Relaxed structures from a DFT study of Fe on Ga's site at the intrinsic stacking fault on (111) in GaSb (F-43m)

They can include metastable forms and reference structures, such as a clean host or a free molecule. Learned potentials proposed many of the starting structures, and made any amorphous part.

A guest at one site (FeGa95Sb96, net moment 5 μB), relaxed in r2SCAN:
192
Lattice="13.009 -7.5107 0 0 15.0215 0 0 0 28.3559" pbc="T T T"
Sb 6.505 -3.755 2.638
Sb 10.843 -3.758 2.635
Sb 0.001 0.001 2.599
Sb 4.332 0 2.635
Sb 8.673 0.001 2.638
Sb 2.166 3.753 2.635
Sb 6.504 3.756 2.638
Sb 10.843 3.76 2.635
Sb 0 7.511 2.637
Sb 4.336 7.512 2.639
Sb 8.677 7.511 2.635
Sb 2.166 11.271 2.635
Ga 8.675 -5.008 3.52
Ga 6.502 -1.25 3.521
Ga 10.842 -1.254 3.52
Ga 2.16 -1.246 3.523
Ga 0.001 2.494 3.522
Ga 4.335 2.504 3.52
Ga 8.675 2.507 3.52
Ga 2.168 6.257 3.521
Ga 6.508 6.261 3.52
Ga 10.851 6.265 3.523
Ga 0 10.017 3.52
Ga 4.335 10.017 3.52
Sb 8.672 -5.007 6.176
Sb 2.168 -1.251 6.179
Sb 6.504 -1.251 6.177
Sb 10.84 -1.251 6.176
Sb 0 2.504 6.178
Sb 4.336 2.504 6.176
Sb 8.672 2.504 6.176
Sb 2.168 6.259 6.176
Sb 6.504 6.26 6.177
Sb 10.841 6.259 6.179
Sb 0 10.015 6.176
Sb 4.336 10.015 6.177
Ga 10.841 -6.258 7.061
Ga 4.338 -2.504 7.061
Ga 8.673 -2.503 7.061
Ga 2.168 1.253 7.062
Ga 6.504 1.253 7.061
Ga 10.841 1.253 7.061
Ga 0 5.009 7.06
Ga 4.336 5.008 7.061
Ga 8.671 5.007 7.061
Ga 2.168 8.764 7.061
Ga 6.505 8.764 7.061
Ga 0 12.518 7.062
Sb 10.84 -6.258 9.715
Sb 4.336 -2.503 9.715
Sb 8.672 -2.503 9.715
Sb 2.168 1.252 9.715
Sb 6.504 1.252 9.715
Sb 10.84 1.252 9.715
Sb -0.001 5.008 9.715
Sb 4.336 5.008 9.715
Sb 8.672 5.007 9.715
Sb 2.168 8.763 9.715
Sb 6.504 8.763 9.715
Sb -0.001 12.518 9.715
Ga 6.505 -3.755 10.604
Ga 10.841 -3.754 10.603
Ga 0 0.001 10.604
Ga 4.336 0.001 10.604
Ga 8.673 0.001 10.604
Ga 2.168 3.757 10.603
Ga 6.504 3.756 10.604
Ga 10.841 3.756 10.603
Ga 0 7.512 10.603
Ga 4.336 7.512 10.604
Ga 8.672 7.512 10.603
Ga 2.168 11.267 10.604
Sb 6.504 -3.755 13.274
Sb 10.84 -3.755 13.274
Sb -0.001 0 13.274
Sb 4.336 0 13.274
Sb 8.672 0 13.274
Sb 2.167 3.756 13.274
Sb 6.503 3.756 13.274
Sb 10.84 3.756 13.274
Sb -0.001 7.511 13.274
Sb 4.335 7.511 13.274
Sb 8.671 7.511 13.274
Sb 2.168 11.266 13.274
Ga 10.839 -6.259 14.166
Ga 4.335 -2.504 14.167
Ga 8.671 -2.504 14.167
Ga 13.007 -2.503 14.167
Ga 2.167 1.252 14.166
Ga 6.503 1.252 14.167
Ga 10.839 1.252 14.167
Ga 4.334 5.007 14.167
Ga 8.671 5.007 14.167
Ga 13.007 5.007 14.166
Ga 2.166 8.762 14.167
Ga 6.503 8.762 14.167
Sb 10.842 -6.258 16.835
Sb 4.337 -2.503 16.836
Sb 8.673 -2.503 16.836
Sb 2.169 1.253 16.836
Sb 6.505 1.253 16.836
Sb 10.841 1.253 16.836
Sb 0.001 5.008 16.836
Sb 4.337 5.008 16.836
Sb 8.673 5.008 16.836
Sb 2.169 8.764 16.836
Sb 6.505 8.763 16.836
Sb 0.001 12.519 16.835
Ga 6.506 -3.754 17.724
Ga 10.842 -3.754 17.724
Ga 0.001 0.001 17.724
Ga 4.338 0.001 17.725
Ga 8.674 0.001 17.724
Ga 2.169 3.757 17.724
Ga 6.506 3.757 17.724
Ga 10.842 3.757 17.724
Ga 0.001 7.512 17.724
Ga 4.338 7.512 17.724
Ga 8.674 7.512 17.724
Ga 2.17 11.268 17.725
Sb 6.504 -3.755 20.377
Sb 10.842 -3.756 20.377
Sb 0 0 20.378
Sb 4.336 0 20.378
Sb 8.673 0 20.377
Sb 2.168 3.755 20.377
Sb 6.505 3.756 20.377
Sb 10.841 3.756 20.377
Sb 0 7.51 20.377
Sb 4.336 7.511 20.377
Sb 8.673 7.511 20.377
Sb 2.168 11.267 20.378
Ga 8.674 -5.007 21.26
Ga 2.168 -1.251 21.264
Ga 6.505 -1.251 21.261
Ga 10.841 -1.252 21.261
Ga 0.001 2.503 21.264
Ga 4.337 2.504 21.26
Ga 8.674 2.504 21.261
Ga 2.169 6.259 21.261
Ga 6.505 6.26 21.261
Ga 10.842 6.26 21.264
Ga 0.001 10.015 21.26
Ga 4.337 10.015 21.261
Sb 8.67 -5.006 23.916
Sb 6.503 -1.251 23.916
Sb 10.841 -1.253 23.915
Sb 2.165 -1.25 23.92
Sb 0 2.5 23.92
Sb 4.338 2.505 23.916
Sb 8.673 2.505 23.916
Sb 2.167 6.258 23.916
Sb 6.506 6.259 23.916
Sb 10.843 6.26 23.92
Sb 0 10.012 23.916
Sb 4.335 10.016 23.916
Ga 10.837 -6.256 24.809
Ga 4.334 -2.502 24.802
Ga 8.672 -2.502 24.799
Ga 2.173 1.255 24.81
Ga 6.506 1.253 24.799
Ga 10.841 1.251 24.799
Ga 0 5.005 24.801
Ga 4.338 5.009 24.799
Ga 8.675 5.009 24.802
Ga 2.169 8.762 24.799
Ga 6.504 8.763 24.799
Ga 0 12.514 24.809
Sb 10.869 -6.276 27.466
Sb 4.331 -2.5 27.456
Sb 8.67 -2.503 27.453
Sb 2.139 1.235 27.468
Sb 10.842 1.249 27.453
Sb 6.506 1.254 27.454
Sb 0 5.001 27.456
Sb 4.339 5.008 27.454
Sb 8.677 5.01 27.456
Sb 2.168 8.76 27.453
Sb 6.502 8.766 27.454
Sb -0.001 12.551 27.467
Ga 6.501 -3.752 28.339
Ga 10.837 -3.763 28.334
Fe -0.001 -0.001 28.337
Ga 4.332 0.008 28.335
Ga 8.673 0 28.341
Ga 2.173 3.748 28.334
Ga 6.508 3.758 28.339
Ga 10.849 3.756 28.334
Ga 0 7.507 28.339
Ga 4.336 7.511 28.341
Ga 8.677 7.519 28.334
Ga 2.159 11.267 28.334
